Relaxed structures: P63/mmc Zr(0001) on P6/mmm HfB2(0001)

1 cell of Zr(0001) on 1 of HfB2(0001), with [2-1-10] along [11-20]; the film is strained by −3.2% and −3.2% in the plane and +2.3% along its normal. The learned potential PET-MAD placed the film on the substrate, for up to three pairs of terminations. DFT then relaxed up to 6 Å on each side of the interface, with the rest of the substrate held and the rest of the film rigid, and the same atoms of each slab alone.

The interface (8 B, 4 Hf and 5 Zr atoms), relaxed in r2SCAN+rVV10:
17
Lattice="3.1328 0 0 -1.5664 2.7131 0 0 0 38.4" pbc="T T F"
Hf 3.131 0.001 7.068
B 1.564 0.903 8.784
B -0.002 1.807 8.783
Hf 3.131 0 10.49
B 1.566 0.904 12.224
B 0 1.809 12.224
Hf 0 0 13.961
B 1.567 0.904 15.692
B 0.001 1.808 15.694
Hf -1.565 2.712 17.419
B 1.569 0.903 19.158
B 0.002 1.808 19.164
Zr -1.563 2.712 20.913
Zr 1.545 0.914 23.616
Zr 3.123 0.011 26.259
Zr 1.553 0.912 28.907
Zr 3.098 0.006 31.376

The slab of P6/mmm HfB2(0001) alone (8 B and 4 Hf atoms), relaxed in r2SCAN+rVV10:
12
Lattice="3.1328 0 0 -1.5664 2.7131 0 0 0 25.6" pbc="T T F"
Hf 3.131 0.001 6.813
B 1.564 0.903 8.528
B -0.002 1.807 8.527
Hf 3.131 0 10.234
B 1.566 0.904 11.968
B 0 1.809 11.968
Hf 0 0 13.706
B 1.565 0.905 15.449
B 0.002 1.808 15.449
Hf 0 0 17.222
B 1.564 0.906 18.837
B 0.004 1.807 18.837

The strained slab of P63/mmc Zr(0001) alone (5 Zr atoms), relaxed in r2SCAN+rVV10:
5
Lattice="3.1328 0 0 -1.5664 2.7131 0 0 0 24" pbc="T T F"
Zr 3.112 0.021 6.855
Zr 1.528 0.937 9.323
Zr 3.123 0.012 12.003
Zr 1.553 0.913 14.651
Zr 3.097 0.006 17.12
